Relaxed structures: P-3m1 BaMg2Sb2(0001) on P42/mnm SnO2(101)

4 cells of BaMg2Sb2(0001) on 3 of SnO2(101), with [11-20] along [010]; the film is strained by +3.9% and −0.5% in the plane and −0.9% along its normal. The learned potential PET-MAD placed the film on the substrate, for up to three pairs of terminations. DFT then relaxed up to 6 Å on each side of the interface, with the rest of the substrate held and the rest of the film rigid, and the same atoms of each slab alone.

The interface (12 Ba, 24 Mg, 84 O, 24 Sb and 42 Sn atoms), relaxed in r2SCAN+rVV10:
186
Lattice="4.7519 0 0 0 17.195 0 0 0 56" pbc="T T F"
O 0.876 0.989 7.416
O 1.494 3.852 7.414
O 0.876 6.72 7.416
O 1.494 9.583 7.414
O 0.876 12.452 7.416
O 1.494 15.315 7.414
Sn 2.195 2.227 8.288
Sn 0.182 5.092 8.289
Sn 2.195 7.959 8.288
Sn 0.182 10.824 8.289
Sn 2.195 13.69 8.288
Sn 0.182 16.555 8.289
O 3.286 0.513 8.986
O 3.84 3.379 8.989
O 3.286 6.245 8.986
O 3.84 9.11 8.989
O 3.286 11.977 8.986
O 3.84 14.842 8.989
O 1.455 2.027 10.169
O 0.92 4.892 10.171
O 1.455 7.759 10.169
O 0.92 10.623 10.171
O 1.455 13.49 10.169
O 0.92 16.355 10.171
Sn 2.407 0.357 10.895
Sn 4.72 3.222 10.896
Sn 2.407 6.088 10.895
Sn 4.72 8.953 10.896
Sn 2.407 11.82 10.895
Sn 4.72 14.685 10.896
O 3.825 1.568 11.716
O 3.3 4.433 11.714
O 3.825 7.3 11.716
O 3.3 10.165 11.714
O 3.825 13.031 11.716
O 3.3 15.896 11.714
O 1.452 0.232 12.743
O 0.923 3.098 12.743
O 1.452 5.964 12.743
O 0.923 8.829 12.743
O 1.452 11.695 12.743
O 0.923 14.561 12.743
Sn 0 1.436 13.556
Sn 2.376 4.302 13.556
Sn 0 7.168 13.556
Sn 2.376 10.034 13.556
Sn 0 12.899 13.556
Sn 2.376 15.765 13.556
O 3.3 2.64 14.368
O 3.828 5.506 14.368
O 3.3 8.372 14.368
O 3.828 11.238 14.368
O 3.3 14.104 14.368
O 3.828 16.97 14.368
O 0.923 1.306 15.4
O 1.452 4.172 15.4
O 0.923 7.037 15.4
O 1.452 9.903 15.4
O 0.923 12.769 15.4
O 1.452 15.635 15.4
Sn 2.376 2.51 16.213
Sn 0 5.376 16.213
Sn 2.376 8.242 16.213
Sn 0 11.107 16.213
Sn 2.376 13.973 16.213
Sn 0 16.839 16.213
O 3.3 0.848 17.025
O 3.828 3.714 17.025
O 3.3 6.58 17.025
O 3.828 9.446 17.025
O 3.3 12.312 17.025
O 3.828 15.178 17.025
O 1.452 2.38 18.058
O 0.923 5.246 18.058
O 1.452 8.111 18.058
O 0.923 10.977 18.058
O 1.452 13.843 18.058
O 0.923 16.709 18.058
Sn 2.376 0.718 18.87
Sn 0 3.584 18.87
Sn 2.376 6.45 18.87
Sn 0 9.316 18.87
Sn 2.376 12.181 18.87
Sn 0 15.047 18.87
O 3.828 1.922 19.682
O 3.3 4.788 19.682
O 3.828 7.654 19.682
O 3.3 10.52 19.682
O 3.828 13.386 19.682
O 3.3 16.251 19.682
O 1.447 0.588 20.71
O 0.916 3.449 20.727
O 1.446 6.31 20.711
O 0.931 9.189 20.726
O 1.476 12.053 20.74
O 0.903 14.92 20.728
Sn 0.001 1.784 21.524
Sn 2.364 4.64 21.512
Sn 0.016 7.53 21.514
Sn 2.382 10.383 21.547
Sn 0.001 13.227 21.504
Sn 2.357 16.12 21.498
O 3.817 0.109 22.325
O 3.797 5.878 22.305
O 3.286 14.441 22.269
O 3.33 3.012 22.37
O 3.344 8.745 22.39
O 3.833 11.583 22.365
O 1.016 1.569 23.341
O 1.493 4.539 23.424
O 0.983 7.314 23.367
O 1.415 10.238 23.436
O 0.808 13.213 23.428
O 1.521 15.983 23.432
Sn 4.664 5.648 24.1
Sn 2.455 14.241 24.085
Sn 4.712 17.096 24.134
Sn 2.413 2.804 24.209
Sn 2.397 8.53 24.193
Sn 4.698 11.485 24.25
O 3.029 12.551 24.956
O 3.86 15.437 24.996
O 3.61 1.304 25.055
O 3.906 4.089 25.086
O 3.614 7.082 25.062
O 3.675 9.913 25.223
Mg 4.406 2.644 26.264
Mg 4.335 8.36 26.382
Mg 2.594 11.295 26.47
Mg 4.208 15.303 26.896
Sb 0.155 12.558 27.661
Sb 1.958 2.461 27.759
Sb 1.925 8.366 27.848
Sb 1.777 16.768 27.773
Ba 4.383 9.831 29.912
Ba 4.327 1.047 30.004
Ba 2.034 5.488 29.953
Ba 2.183 13.97 29.958
Sb 2.044 2.579 32.134
Sb 4.42 6.877 32.134
Sb 2.044 11.176 32.134
Sb 4.42 15.475 32.134
Mg 4.419 4.029 32.999
Mg 2.043 8.327 32.999
Mg 4.419 12.626 32.999
Mg 2.043 16.925 32.999
Mg 2.045 2.557 35.021
Mg 4.421 6.856 35.021
Mg 2.045 11.155 35.021
Mg 4.421 15.453 35.021
Sb 4.418 4.009 35.885
Sb 2.042 8.308 35.885
Sb 4.418 12.607 35.885
Sb 2.042 16.905 35.885
Ba 4.419 1.143 38.046
Ba 2.043 5.442 38.046
Ba 4.419 9.741 38.046
Ba 2.043 14.04 38.046
Sb 2.044 2.579 40.206
Sb 4.42 6.877 40.206
Sb 2.044 11.176 40.206
Sb 4.42 15.475 40.206
Mg 4.419 4.029 41.071
Mg 2.043 8.327 41.071
Mg 4.419 12.626 41.071
Mg 2.043 16.925 41.071
Mg 2.045 2.557 43.092
Mg 4.421 6.856 43.092
Mg 2.045 11.155 43.092
Mg 4.421 15.453 43.092
Sb 4.418 4.009 43.956
Sb 2.042 8.308 43.956
Sb 4.418 12.607 43.956
Sb 2.042 16.905 43.956
Ba 4.419 1.163 46.106
Ba 2.043 5.461 46.106
Ba 4.419 9.76 46.106
Ba 2.043 14.059 46.106
Sb 2.041 2.588 48.386
Sb 4.417 6.887 48.386
Sb 2.041 11.186 48.386
Sb 4.417 15.484 48.386
Mg 4.414 4.048 48.876
Mg 2.038 8.347 48.876
Mg 4.414 12.646 48.876
Mg 2.038 16.945 48.876

The strained slab of P-3m1 BaMg2Sb2(0001) alone (12 Ba, 24 Mg and 24 Sb atoms), relaxed in r2SCAN+rVV10:
60
Lattice="4.7519 0 0 0 17.195 0 0 0 35.84" pbc="T T F"
Mg 2.245 2.263 7.089
Mg 4.622 6.561 7.089
Mg 2.245 10.861 7.09
Mg 4.621 15.159 7.09
Sb 4.623 3.72 7.586
Sb 2.247 8.018 7.585
Sb 4.623 12.318 7.588
Sb 2.247 16.616 7.586
Ba 4.623 0.844 9.864
Ba 2.247 5.143 9.862
Ba 4.623 9.441 9.863
Ba 2.248 13.741 9.863
Sb 2.249 2.3 12.009
Sb 4.625 6.599 12.009
Sb 2.249 10.898 12.009
Sb 4.625 15.197 12.009
Mg 4.624 3.75 12.874
Mg 2.248 8.049 12.874
Mg 4.624 12.348 12.874
Mg 2.248 16.647 12.874
Mg 2.249 2.279 14.896
Mg 4.625 6.578 14.896
Mg 2.249 10.876 14.896
Mg 4.625 15.175 14.896
Sb 4.623 3.731 15.759
Sb 2.247 8.03 15.759
Sb 4.623 12.329 15.759
Sb 2.247 16.627 15.759
Ba 4.624 0.865 17.921
Ba 2.248 5.164 17.921
Ba 4.624 9.463 17.921
Ba 2.248 13.761 17.921
Sb 2.249 2.3 20.081
Sb 4.625 6.599 20.081
Sb 2.249 10.898 20.081
Sb 4.625 15.197 20.081
Mg 4.624 3.75 20.946
Mg 2.248 8.049 20.946
Mg 4.624 12.348 20.946
Mg 2.248 16.647 20.946
Mg 2.249 2.279 22.967
Mg 4.625 6.578 22.967
Mg 2.249 10.876 22.967
Mg 4.625 15.175 22.967
Sb 4.623 3.731 23.831
Sb 2.247 8.03 23.831
Sb 4.623 12.329 23.831
Sb 2.247 16.627 23.831
Ba 4.623 0.884 25.981
Ba 2.248 5.183 25.981
Ba 4.623 9.482 25.981
Ba 2.248 13.781 25.981
Sb 2.245 2.31 28.261
Sb 4.621 6.609 28.261
Sb 2.245 10.907 28.261
Sb 4.621 15.206 28.261
Mg 4.619 3.77 28.751
Mg 2.243 8.069 28.751
Mg 4.619 12.368 28.751
Mg 2.243 16.666 28.751
